Relaxed structures: Pm-3m ScPd3(110) on I4/m Nb5Se4(100)

3 cells of ScPd3(110) on 2 of Nb5Se4(100), with [1-11] along [001]; the film is strained by +2.0% and +0.3% in the plane and −0.6% along its normal. The learned potential PET-MAD placed the film on the substrate, for up to three pairs of terminations. DFT then relaxed up to 6 Å on each side of the interface, with the rest of the substrate held and the rest of the film rigid, and the same atoms of each slab alone.

The interface (30 Nb, 45 Pd, 15 Sc and 24 Se atoms), relaxed in r2SCAN+rVV10:
114
Lattice="6.8886 0 0 0 9.9042 0 0 0 43.2" pbc="T T F"
Se 0.006 0.699 6.777
Se 3.45 0.699 6.777
Nb 1.724 9.032 8.166
Nb 5.168 9.032 8.166
Nb 1.727 1.605 8.655
Nb 5.172 1.605 8.655
Se 0.002 7.301 9.403
Se 3.446 7.301 9.403
Nb 0.006 9.894 10.194
Nb 3.45 9.894 10.194
Se 0.002 2.723 10.454
Se 3.446 2.723 10.454
Nb 1.726 7.973 11.363
Nb 5.17 7.973 11.363
Nb 1.726 1.338 11.962
Nb 5.17 1.338 11.962
Se 1.721 5.503 12.174
Se 5.166 5.503 12.174
Se 0.002 9.384 12.9
Se 3.446 9.384 12.9
Nb 0.001 3.683 13.003
Nb 3.446 3.683 13.003
Nb 0 6.886 13.712
Nb 3.444 6.886 13.712
Se 1.722 2.161 14.39
Se 5.166 2.161 14.39
Nb 1.722 4.952 14.966
Nb 5.166 4.952 14.966
Se 1.722 7.744 15.541
Se 5.166 7.744 15.541
Nb 0 3.018 16.219
Nb 3.444 3.018 16.219
Nb 3.453 6.229 16.944
Nb 6.887 6.183 16.894
Se 0.014 0.564 17.083
Se 3.456 0.582 17.127
Se 1.734 4.375 17.778
Se 5.161 4.379 17.768
Nb 1.761 8.643 17.981
Nb 5.167 8.652 17.973
Nb 1.727 1.936 18.667
Nb 5.19 1.948 18.659
Se 0.004 7.053 19.305
Se 3.478 7.101 19.49
Nb 0.005 0.055 19.819
Nb 3.482 0.002 19.889
Se 3.492 2.71 20.523
Se 6.857 2.903 20.628
Nb 1.531 8.061 21.083
Nb 5.434 8.103 21.162
Nb 1.591 1.182 21.715
Nb 5.4 1.091 21.954
Se 3.416 9.126 22.49
Pd 0.691 4.69 22.784
Pd 3.123 3.143 22.949
Pd 5.298 6.213 22.911
Se 0.286 9.349 23.018
Pd 0.712 2.296 24.205
Pd 2.994 5.585 24.225
Sc 5.37 3.865 24.3
Sc 0.691 6.985 24.331
Pd 5.152 8.82 24.306
Sc 3.009 0.815 24.561
Pd 5.328 1.454 25.602
Pd 0.709 4.696 25.63
Pd 5.252 6.363 25.647
Pd 0.671 9.651 25.605
Pd 3.025 3.17 25.66
Pd 2.96 8.031 25.67
Pd 5.318 3.902 27.03
Pd 0.683 7.196 27.028
Pd 2.988 0.61 27.092
Sc 0.714 2.261 27.092
Sc 2.991 5.575 27.076
Sc 5.278 8.844 27.106
Pd 5.296 1.433 28.416
Pd 3.005 3.094 28.426
Pd 0.701 4.733 28.419
Pd 5.291 6.379 28.424
Pd 2.976 8.035 28.439
Pd 0.686 9.688 28.39
Sc 2.986 0.612 29.811
Pd 0.69 2.263 29.811
Sc 5.283 3.913 29.811
Pd 2.986 5.564 29.811
Sc 0.69 7.215 29.811
Pd 5.283 8.866 29.811
Pd 5.283 1.438 31.204
Pd 2.986 3.088 31.204
Pd 0.69 4.739 31.204
Pd 5.283 6.39 31.204
Pd 2.986 8.04 31.204
Pd 0.69 9.691 31.204
Pd 3.004 0.6 32.586
Sc 0.689 2.261 32.579
Pd 5.3 3.901 32.586
Sc 2.985 5.563 32.579
Pd 0.707 7.203 32.586
Sc 5.282 8.864 32.579
Pd 2.984 3.092 33.924
Pd 5.28 6.393 33.924
Pd 0.688 9.695 33.924
Pd 5.265 1.449 34.027
Pd 0.673 4.75 34.027
Pd 2.969 8.052 34.027
Sc 2.974 0.633 35.321
Pd 0.666 2.282 35.26
Sc 5.27 3.934 35.321
Pd 2.962 5.583 35.26
Sc 0.677 7.236 35.321
Pd 5.258 8.885 35.26
Pd 2.975 3.112 36.558
Pd 5.271 6.413 36.558
Pd 0.678 9.715 36.558

The strained slab of Pm-3m ScPd3(110) alone (45 Pd and 15 Sc atoms), relaxed in r2SCAN+rVV10:
60
Lattice="6.8886 0 0 0 9.9042 0 0 0 26.88" pbc="T T F"
Pd 3.095 3.246 6.681
Pd 0.759 4.853 6.664
Pd 5.428 6.485 6.688
Sc 3.12 0.81 8.034
Pd 0.795 2.381 7.98
Sc 5.388 4.062 7.967
Pd 3.073 5.713 7.968
Sc 0.753 7.26 8.011
Pd 5.374 8.99 7.993
Pd 5.389 1.559 9.232
Pd 3.053 8.184 9.201
Pd 0.804 9.823 9.199
Pd 3.1 3.214 9.329
Pd 0.789 4.867 9.343
Pd 5.347 6.524 9.342
Pd 3.083 0.723 10.673
Sc 0.79 2.373 10.7
Pd 5.384 4.029 10.703
Sc 3.083 5.704 10.709
Pd 0.797 7.364 10.685
Sc 5.38 8.999 10.685
Pd 5.377 1.56 12.07
Pd 3.087 3.204 12.079
Pd 0.791 4.868 12.087
Pd 5.388 6.517 12.084
Pd 3.091 8.174 12.066
Pd 0.792 9.812 12.06
Sc 3.08 0.742 13.455
Pd 0.784 2.393 13.455
Sc 5.377 4.043 13.455
Pd 3.08 5.694 13.455
Sc 0.784 7.345 13.455
Pd 5.377 8.996 13.455
Pd 5.377 1.567 14.848
Pd 3.08 3.218 14.848
Pd 0.784 4.869 14.848
Pd 5.377 6.52 14.848
Pd 3.08 8.17 14.848
Pd 0.784 9.821 14.848
Pd 3.098 0.73 16.23
Sc 0.783 2.391 16.222
Pd 5.394 4.031 16.23
Sc 3.079 5.693 16.222
Pd 0.801 7.333 16.23
Sc 5.376 8.994 16.222
Pd 3.078 3.222 17.568
Pd 5.374 6.523 17.568
Pd 0.782 9.825 17.568
Pd 5.359 1.579 17.671
Pd 0.767 4.88 17.671
Pd 3.063 8.182 17.671
Pd 0.76 2.412 18.904
Pd 3.056 5.713 18.904
Pd 5.352 9.015 18.904
Sc 3.067 0.763 18.964
Sc 5.364 4.064 18.964
Sc 0.771 7.366 18.964
Pd 3.069 3.242 20.201
Pd 5.365 6.543 20.201
Pd 0.772 9.845 20.201

The interface (30 Nb, 45 Pd, 15 Sc and 24 Se atoms), relaxed in r2SCAN+rVV10:
114
Lattice="6.8886 0 0 0 9.9042 0 0 0 43.2" pbc="T T F"
Se 0.006 0.699 6.982
Se 3.45 0.699 6.982
Nb 1.724 9.032 8.371
Nb 5.168 9.032 8.371
Nb 1.727 1.605 8.86
Nb 5.172 1.605 8.86
Se 0.002 7.301 9.609
Se 3.446 7.301 9.609
Nb 0.006 9.894 10.4
Nb 3.45 9.894 10.4
Se 0.002 2.723 10.659
Se 3.446 2.723 10.659
Nb 1.726 7.973 11.568
Nb 5.17 7.973 11.568
Nb 1.726 1.338 12.167
Nb 5.17 1.338 12.167
Se 1.721 5.503 12.38
Se 5.166 5.503 12.38
Se 0.002 9.384 13.105
Se 3.446 9.384 13.105
Nb 0.001 3.683 13.208
Nb 3.446 3.683 13.208
Nb 0 6.886 13.918
Nb 3.444 6.886 13.918
Se 1.722 2.161 14.595
Se 5.166 2.161 14.595
Nb 1.722 4.952 15.171
Nb 5.166 4.952 15.171
Se 1.722 7.744 15.747
Se 5.166 7.744 15.747
Nb 0 3.018 16.424
Nb 3.444 3.018 16.424
Nb -0.001 6.215 17.124
Nb 3.446 6.168 17.083
Se 0.007 0.527 17.354
Se 3.456 0.639 17.463
Se 1.704 4.358 17.948
Se 5.182 4.36 17.961
Nb 1.808 8.618 18.234
Nb 5.085 8.601 18.211
Nb 1.515 1.996 19.006
Nb 5.394 1.994 18.992
Se 3.437 6.887 19.521
Se 6.88 7.025 19.662
Nb 3.437 0.136 20.121
Nb 0.024 9.777 20.084
Se 3.434 2.855 20.81
Se 0.076 3.299 20.866
Nb 4.907 7.928 21.313
Nb 1.969 8.078 21.277
Nb 5.444 1.366 21.788
Nb 1.508 1.372 22.017
Se 6.803 8.919 22.657
Se 3.572 9.724 22.765
Pd 3.841 7.293 23.8
Pd 3.92 2.462 23.924
Pd 1.572 3.949 23.869
Pd 6.166 5.833 23.91
Pd 6.379 0.999 24.173
Pd 1.7 9.053 24.219
Sc 3.91 4.926 25.237
Pd 6.225 3.386 25.319
Pd 1.599 6.518 25.28
Pd 4.009 0.016 25.428
Sc 6.174 8.145 25.421
Sc 1.707 1.735 25.464
Pd 3.981 2.509 26.71
Pd 1.643 4.137 26.693
Pd 6.202 5.77 26.709
Pd 3.878 7.407 26.659
Pd 6.26 0.852 26.804
Pd 1.629 9.071 26.821
Pd 1.663 1.672 28.143
Sc 6.244 3.321 28.124
Pd 3.922 4.965 28.096
Sc 1.62 6.59 28.107
Pd 6.199 8.247 28.112
Sc 3.933 9.903 28.151
Pd 6.23 0.83 29.502
Pd 3.934 2.481 29.502
Pd 1.637 4.131 29.502
Pd 6.23 5.782 29.502
Pd 3.934 7.433 29.502
Pd 1.637 9.083 29.502
Pd 3.934 0.004 30.896
Sc 1.637 1.655 30.896
Pd 6.23 3.306 30.896
Sc 3.934 4.957 30.896
Pd 1.637 6.607 30.896
Sc 6.23 8.258 30.896
Pd 6.227 0.832 32.279
Pd 3.936 2.478 32.276
Pd 1.635 4.134 32.279
Pd 6.232 5.779 32.276
Pd 3.931 7.435 32.279
Pd 1.64 9.081 32.276
Sc 3.93 0.004 33.646
Sc 6.226 3.305 33.646
Sc 1.634 6.607 33.646
Pd 1.635 1.658 33.658
Pd 3.931 4.96 33.658
Pd 6.227 8.261 33.658
Pd 6.24 0.827 35.12
Pd 3.919 2.49 35.119
Pd 1.647 4.128 35.12
Pd 6.215 5.791 35.119
Pd 3.944 7.429 35.12
Pd 1.622 9.092 35.119
Sc 1.636 1.657 36.241
Sc 3.932 4.959 36.241
Sc 6.228 8.26 36.241
Pd 3.933 0.008 36.313
Pd 6.229 3.309 36.313
Pd 1.637 6.61 36.313

The strained slab of Pm-3m ScPd3(110) alone (45 Pd and 15 Sc atoms), relaxed in r2SCAN+rVV10:
60
Lattice="6.8886 0 0 0 9.9042 0 0 0 25.6" pbc="T T F"
Pd 6.242 0.829 6.677
Pd 3.893 2.484 6.677
Pd 1.649 4.13 6.677
Pd 6.19 5.785 6.677
Pd 3.946 7.432 6.677
Pd 1.597 9.087 6.677
Sc 1.623 1.656 7.947
Sc 3.919 4.958 7.947
Sc 6.215 8.258 7.948
Pd 3.92 0.006 7.972
Pd 6.215 3.307 7.972
Pd 1.623 6.609 7.972
Pd 6.213 0.83 9.355
Pd 3.921 2.484 9.355
Pd 1.621 4.131 9.355
Pd 6.217 5.785 9.355
Pd 3.917 7.432 9.355
Pd 1.625 9.087 9.355
Sc 3.919 0.005 10.716
Pd 1.623 1.656 10.739
Sc 6.216 3.306 10.716
Pd 3.92 4.958 10.739
Sc 1.623 6.608 10.716
Pd 6.216 8.259 10.739
Pd 6.216 0.83 12.108
Pd 3.92 2.481 12.108
Pd 1.624 4.132 12.108
Pd 6.216 5.782 12.108
Pd 3.92 7.433 12.108
Pd 1.624 9.084 12.108
Pd 3.92 0.005 13.501
Sc 1.624 1.656 13.501
Pd 6.216 3.306 13.501
Sc 3.92 4.957 13.501
Pd 1.624 6.608 13.501
Sc 6.216 8.258 13.501
Pd 6.214 0.833 14.885
Pd 3.923 2.478 14.882
Pd 1.621 4.134 14.885
Pd 6.219 5.78 14.882
Pd 3.917 7.436 14.885
Pd 1.627 9.081 14.882
Sc 3.917 0.004 16.251
Pd 1.622 1.659 16.264
Sc 6.213 3.306 16.251
Pd 3.918 4.96 16.264
Sc 1.62 6.607 16.251
Pd 6.214 8.261 16.264
Pd 6.226 0.827 17.726
Pd 3.905 2.49 17.725
Pd 1.634 4.129 17.726
Pd 6.201 5.792 17.725
Pd 3.93 7.43 17.726
Pd 1.609 9.093 17.725
Sc 1.623 1.658 18.847
Sc 3.919 4.959 18.847
Sc 6.215 8.261 18.847
Pd 3.919 0.008 18.919
Pd 6.215 3.31 18.919
Pd 1.623 6.611 18.919

The interface (30 Nb, 45 Pd, 15 Sc and 24 Se atoms), relaxed in r2SCAN+rVV10:
114
Lattice="6.8886 0 0 0 9.9042 0 0 0 43.2" pbc="T T F"
Se 0.006 0.699 6.915
Se 3.45 0.699 6.915
Nb 1.724 9.032 8.304
Nb 5.168 9.032 8.304
Nb 1.727 1.605 8.793
Nb 5.172 1.605 8.793
Se 0.002 7.301 9.542
Se 3.446 7.301 9.542
Nb 0.006 9.894 10.333
Nb 3.45 9.894 10.333
Se 0.002 2.723 10.592
Se 3.446 2.723 10.592
Nb 1.726 7.973 11.501
Nb 5.17 7.973 11.501
Nb 1.726 1.338 12.1
Nb 5.17 1.338 12.1
Se 1.721 5.503 12.312
Se 5.166 5.503 12.312
Se 0.002 9.384 13.038
Se 3.446 9.384 13.038
Nb 0.001 3.683 13.141
Nb 3.446 3.683 13.141
Nb 0 6.886 13.851
Nb 3.444 6.886 13.851
Se 1.722 2.161 14.528
Se 5.166 2.161 14.528
Nb 1.722 4.952 15.104
Nb 5.166 4.952 15.104
Se 1.722 7.744 15.68
Se 5.166 7.744 15.68
Nb 0 3.018 16.357
Nb 3.444 3.018 16.357
Nb 3.438 6.172 17.02
Nb 0.004 6.214 17.07
Se 0.004 0.529 17.277
Se 3.445 0.641 17.376
Se 1.708 4.357 17.889
Se 5.176 4.367 17.886
Nb 1.813 8.633 18.139
Nb 5.068 8.63 18.129
Nb 1.523 1.982 18.935
Nb 5.365 1.988 18.89
Se 3.426 6.941 19.439
Se 6.881 7.028 19.614
Nb 0.024 9.772 20.004
Nb 3.419 0.129 20.057
Se 0.016 3.278 20.716
Se 3.447 2.9 20.85
Nb 1.948 8.065 21.24
Nb 4.935 8.052 21.176
Nb 5.459 1.313 21.694
Nb 1.472 1.335 21.841
Se 6.798 8.93 22.693
Se 3.546 9.767 22.77
Pd 3.669 7.307 23.631
Sc 3.885 2.865 24.029
Pd 1.634 4.408 23.998
Pd 6.405 1.192 24.12
Sc 6.235 6.021 24.067
Sc 1.704 9.238 24.509
Pd 1.74 1.97 25.335
Pd 6.233 3.59 25.278
Pd 3.959 5.229 25.272
Pd 4.038 0.335 25.406
Pd 1.618 6.788 25.387
Pd 6.143 8.444 25.371
Pd 3.979 2.779 26.746
Pd 6.218 6.018 26.743
Sc 1.652 4.374 26.814
Sc 3.937 7.646 26.835
Sc 6.26 1.155 26.907
Pd 1.653 9.357 26.923
Pd 3.939 5.215 28.15
Pd 3.966 0.275 28.164
Pd 1.678 1.94 28.166
Pd 6.253 3.589 28.164
Pd 1.637 6.855 28.174
Pd 6.229 8.505 28.154
Pd 6.246 1.094 29.566
Sc 3.95 2.745 29.566
Pd 1.653 4.395 29.566
Sc 6.246 6.046 29.566
Pd 3.95 7.697 29.566
Sc 1.653 9.348 29.566
Pd 3.95 0.269 30.959
Pd 1.653 1.919 30.959
Pd 6.246 3.57 30.959
Pd 3.95 5.221 30.959
Pd 1.653 6.872 30.959
Pd 6.246 8.522 30.959
Sc 6.246 1.096 32.349
Pd 3.947 2.748 32.322
Sc 1.653 4.397 32.349
Pd 6.244 6.049 32.322
Sc 3.95 7.699 32.349
Pd 1.651 9.35 32.322
Pd 3.947 0.274 33.689
Pd 1.654 1.92 33.688
Pd 6.244 3.575 33.689
Pd 3.95 5.221 33.688
Pd 1.651 6.877 33.689
Pd 6.246 8.522 33.688
Pd 6.245 1.099 35.07
Sc 3.95 2.747 35.131
Pd 1.653 4.4 35.07
Sc 6.246 6.048 35.131
Pd 3.949 7.702 35.07
Sc 1.654 9.35 35.131
Pd 3.931 0.279 36.384
Pd 1.67 1.916 36.382
Pd 6.227 3.58 36.384
Pd 3.966 5.217 36.382
Pd 1.634 6.882 36.384
Pd 6.263 8.518 36.382

The strained slab of Pm-3m ScPd3(110) alone (45 Pd and 15 Sc atoms), relaxed in r2SCAN+rVV10:
60
Lattice="6.8886 0 0 0 9.9042 0 0 0 25.6" pbc="T T F"
Pd 6.246 1.102 6.682
Pd 1.654 4.403 6.682
Pd 3.95 7.705 6.682
Sc 3.951 2.752 6.758
Sc 6.247 6.054 6.758
Sc 1.654 9.355 6.758
Pd 3.94 0.279 7.86
Pd 1.664 1.925 7.86
Pd 6.236 3.58 7.86
Pd 3.96 5.227 7.86
Pd 1.644 6.881 7.86
Pd 6.256 8.528 7.86
Pd 3.95 2.752 9.332
Pd 6.247 6.054 9.332
Pd 1.654 9.355 9.332
Sc 6.247 1.101 9.355
Sc 1.654 4.402 9.355
Sc 3.951 7.704 9.355
Pd 3.95 0.28 10.708
Pd 1.655 1.922 10.708
Pd 6.247 3.581 10.708
Pd 3.952 5.223 10.708
Pd 1.654 6.883 10.708
Pd 6.248 8.525 10.708
Pd 6.247 1.1 12.099
Sc 3.951 2.751 12.099
Pd 1.655 4.402 12.099
Sc 6.247 6.053 12.099
Pd 3.951 7.703 12.099
Sc 1.655 9.354 12.099
Pd 3.951 0.275 13.493
Pd 1.655 1.926 13.493
Pd 6.247 3.576 13.493
Pd 3.951 5.227 13.493
Pd 1.655 6.878 13.493
Pd 6.247 8.529 13.493
Sc 6.247 1.102 14.883
Pd 3.949 2.754 14.856
Sc 1.655 4.404 14.883
Pd 6.245 6.055 14.856
Sc 3.951 7.705 14.883
Pd 1.653 9.357 14.856
Pd 3.949 0.28 16.223
Pd 1.655 1.926 16.221
Pd 6.245 3.582 16.223
Pd 3.952 5.227 16.221
Pd 1.653 6.883 16.223
Pd 6.248 8.529 16.221
Pd 6.247 1.105 17.604
Pd 1.655 4.407 17.604
Pd 3.951 7.708 17.604
Sc 3.952 2.753 17.665
Sc 6.248 6.055 17.665
Sc 1.656 9.356 17.665
Pd 3.932 0.285 18.917
Pd 1.672 1.922 18.916
Pd 6.229 3.587 18.917
Pd 3.968 5.223 18.916
Pd 1.636 6.888 18.917
Pd 6.264 8.525 18.916
